Relaxed surfaces of Lu3Pr3CrSbTe (P-62m)

Miller indices refer to the conventional cell with roughly a = 8.2 Å, c = 8.9 Å. A slab's termination, or an adsorbate's site, needn't be the most stable one. Unless it was free, the lattice is the bulk crystal's, which may come from another functional.

A (11-20) slab (6 Cr, 18 Lu, 18 Pr, 6 Sb and 6 Te atoms, net moment 2.8 μB), relaxed in r2SCAN with the first 18 atoms held:
54
Lattice="8.8874 0 0 0 14.2794 0 0 0 26.7278" pbc="T T F"
Lu 4.444 1.634 11.933
Lu 0 1.688 11.902
Lu 0 12.591 11.902
Lu 4.444 12.646 11.933
Cr 2.211 0 12.877
Cr 6.676 0 12.877
Sb 0 4.76 12.877
Te 4.444 4.76 12.877
Sb 0 9.52 12.877
Te 4.444 9.52 12.877
Pr 2.205 7.14 13.705
Pr 6.682 7.14 13.705
Pr 2.205 2.853 14.524
Pr 6.682 2.853 14.524
Pr 2.205 11.427 14.524
Pr 6.682 11.427 14.524
Lu 0 0 14.826
Lu 4.444 0 14.763
Lu 8.885 5.289 7.86
Lu 4.446 5.418 7.881
Lu 4.446 8.861 7.881
Lu 8.885 8.99 7.86
Cr 2.171 7.14 8.819
Cr 6.717 7.14 8.824
Sb 0 2.396 8.856
Te 4.443 2.397 8.873
Sb 0 11.883 8.856
Te 4.443 11.883 8.873
Pr 2.163 0 9.508
Pr 6.723 0 9.507
Pr 2.205 4.265 10.431
Pr 6.682 4.261 10.432
Pr 2.205 10.014 10.431
Pr 6.682 10.018 10.432
Lu 4.441 7.14 10.599
Lu 0.002 7.14 10.714
Lu 0.003 5.444 16.051
Lu 4.44 5.48 16.084
Lu 0.003 8.835 16.051
Lu 4.44 8.799 16.084
Sb 0.004 2.338 17.024
Te 4.44 2.336 17.004
Cr 6.668 7.14 16.997
Sb 0.004 11.941 17.024
Te 4.44 11.944 17.004
Cr 2.218 7.14 17.05
Pr 2.191 0 17.521
Pr 6.699 0 17.521
Pr 6.691 4.307 18.545
Pr 6.691 9.973 18.545
Pr 2.197 4.272 18.558
Pr 2.197 10.008 18.558
Lu 4.454 7.14 18.948
Lu 8.881 7.14 18.952

A (10-10) slab (4 Cr, 12 Lu, 12 Pr, 4 Sb and 4 Te atoms, net moment 0.1 μB), relaxed in r2SCAN:
36
Lattice="8.2442 0 0 0 8.8874 0 0 0 28.405" pbc="T T F"
Pr 5.867 2.169 7.892
Pr 5.864 6.717 7.888
Te 8.238 4.443 8.379
Sb 8.229 8.881 8.38
Lu 3.117 4.434 8.891
Lu 3.07 8.877 8.874
Lu 6.06 0.008 10.633
Pr 0.817 2.193 10.643
Cr 4.121 2.223 10.573
Lu 6.019 4.459 10.605
Pr 0.822 6.693 10.648
Cr 4.114 6.668 10.583
Lu 3.147 0.006 12.303
Lu 3.17 4.436 12.252
Sb 0 0.001 13.032
Te 8.241 4.444 13.025
Pr 5.776 2.206 13.486
Pr 5.771 6.685 13.486
Pr 1.654 2.206 14.919
Pr 1.649 6.685 14.919
Sb 4.122 0.001 15.373
Te 4.118 4.444 15.38
Lu 7.27 0.006 16.102
Lu 7.293 4.436 16.153
Lu 1.938 0.008 17.772
Pr 4.939 2.193 17.762
Cr 8.243 2.223 17.832
Lu 1.897 4.459 17.8
Pr 4.944 6.693 17.757
Cr 8.236 6.668 17.822
Lu 7.239 4.434 19.514
Lu 7.192 8.877 19.531
Te 4.116 4.443 20.026
Sb 4.106 8.881 20.025
Pr 1.745 2.169 20.513
Pr 1.742 6.717 20.517

A (21-30) slab (8 Cr, 24 Lu, 24 Pr, 8 Sb and 8 Te atoms, net moment 3.5 μB), relaxed in r2SCAN with the first 24 atoms held:
72
Lattice="8.8874 0 0 0 21.8121 0 0 0 27.088" pbc="T T F"
Cr 2.211 1.558 11.755
Cr 6.676 1.558 11.755
Sb 0 18.696 12.654
Te 4.444 18.696 12.654
Pr 2.205 4.67 12.833
Pr 6.682 4.67 12.833
Lu 0 10.821 13.177
Lu 4.444 10.774 13.218
Lu 4.444 1.915 13.607
Sb 0 14.022 13.554
Te 4.444 14.022 13.554
Lu 0 1.926 13.668
Lu 0 7.506 13.815
Lu 4.444 7.565 13.836
Pr 2.205 16.516 13.917
Pr 6.682 16.516 13.917
Pr 2.205 20.88 13.911
Pr 6.682 20.88 13.911
Cr 2.211 9.348 14.453
Cr 6.676 9.348 14.453
Sb 0 4.674 15.353
Te 4.444 4.674 15.353
Pr 2.205 12.461 15.531
Pr 6.682 12.461 15.531
Lu 0.002 17.165 7.83
Lu 4.45 17.052 7.879
Sb 0.005 20.197 8.264
Te 4.447 20.187 8.269
Lu 0.004 13.579 8.518
Lu 4.446 13.699 8.521
Pr 2.169 0.785 8.621
Pr 6.719 0.782 8.636
Cr 2.177 15.555 9.145
Cr 6.718 15.555 9.141
Sb 0.001 10.928 10.043
Te 4.447 10.928 10.063
Pr 2.204 18.683 10.165
Pr 6.686 18.684 10.165
Lu 0.01 3.121 10.448
Lu 4.454 3.065 10.447
Lu 4.449 15.902 10.879
Te 4.443 6.236 10.978
Sb 8.886 6.219 10.978
Lu 0.001 15.924 10.991
Pr 2.154 8.697 11.112
Pr 6.731 8.695 11.115
Lu 8.884 21.521 11.123
Lu 4.43 21.573 11.107
Pr 2.206 13.045 11.248
Pr 6.687 13.047 11.248
Lu 4.452 18.635 15.935
Lu 8.881 18.667 15.895
Te 4.45 0.047 16.23
Sb 8.882 0.073 16.271
Pr 2.212 2.457 16.312
Pr 6.677 2.458 16.323
Lu 4.455 9.732 16.424
Lu 0.012 9.77 16.449
Pr 2.192 6.84 16.507
Pr 6.677 6.861 16.504
Lu 8.884 15.339 16.497
Lu 4.45 15.383 16.54
Cr 2.221 17.182 17.137
Cr 6.671 17.185 17.19
Sb 0.002 12.535 17.931
Te 4.442 12.536 17.94
Pr 2.194 20.236 18.145
Pr 6.69 20.27 18.154
Pr 2.163 14.641 19.144
Lu 0.003 17.528 19.059
Lu 4.44 17.526 19.054
Pr 6.725 14.579 19.173

A (0001) slab (4 Cr, 12 Lu, 12 Pr, 4 Sb and 4 Te atoms, net moment 1.4 μB), relaxed in r2SCAN with the first 18 atoms held:
36
Lattice="8.2442 0 0 -4.1221 7.1397 0 0 0 31.1024" pbc="T T F"
Lu 1.949 0 12.224
Lu -0.975 1.688 12.224
Sb 4.122 2.38 12.224
Sb 0 4.76 12.224
Lu 3.148 5.452 12.224
Cr 0 0 14.435
Pr 4.95 0 14.429
Pr 1.647 2.853 14.429
Pr -2.475 4.287 14.429
Lu 1.887 0 16.667
Lu -0.943 1.634 16.667
Te 4.122 2.38 16.667
Te 0 4.76 16.667
Lu 3.179 5.506 16.667
Cr 0 0 18.9
Pr 4.95 0 18.906
Pr 1.647 2.853 18.906
Pr -2.475 4.287 18.906
Te 4.122 2.38 7.762
Te 0 4.76 7.762
Lu 1.988 0 7.926
Lu -0.994 1.722 7.926
Lu 3.128 5.418 7.926
Cr 0 0 9.931
Pr 4.885 0 10.053
Pr 1.679 2.909 10.053
Pr -2.443 4.231 10.053
Lu 1.95 0 21.116
Lu -0.975 1.689 21.116
Sb 4.122 2.38 21.106
Sb 0 4.76 21.106
Lu 3.147 5.451 21.116
Pr 4.938 0 23.271
Pr 1.653 2.863 23.271
Pr -2.469 4.277 23.271
Cr 0 0 23.364
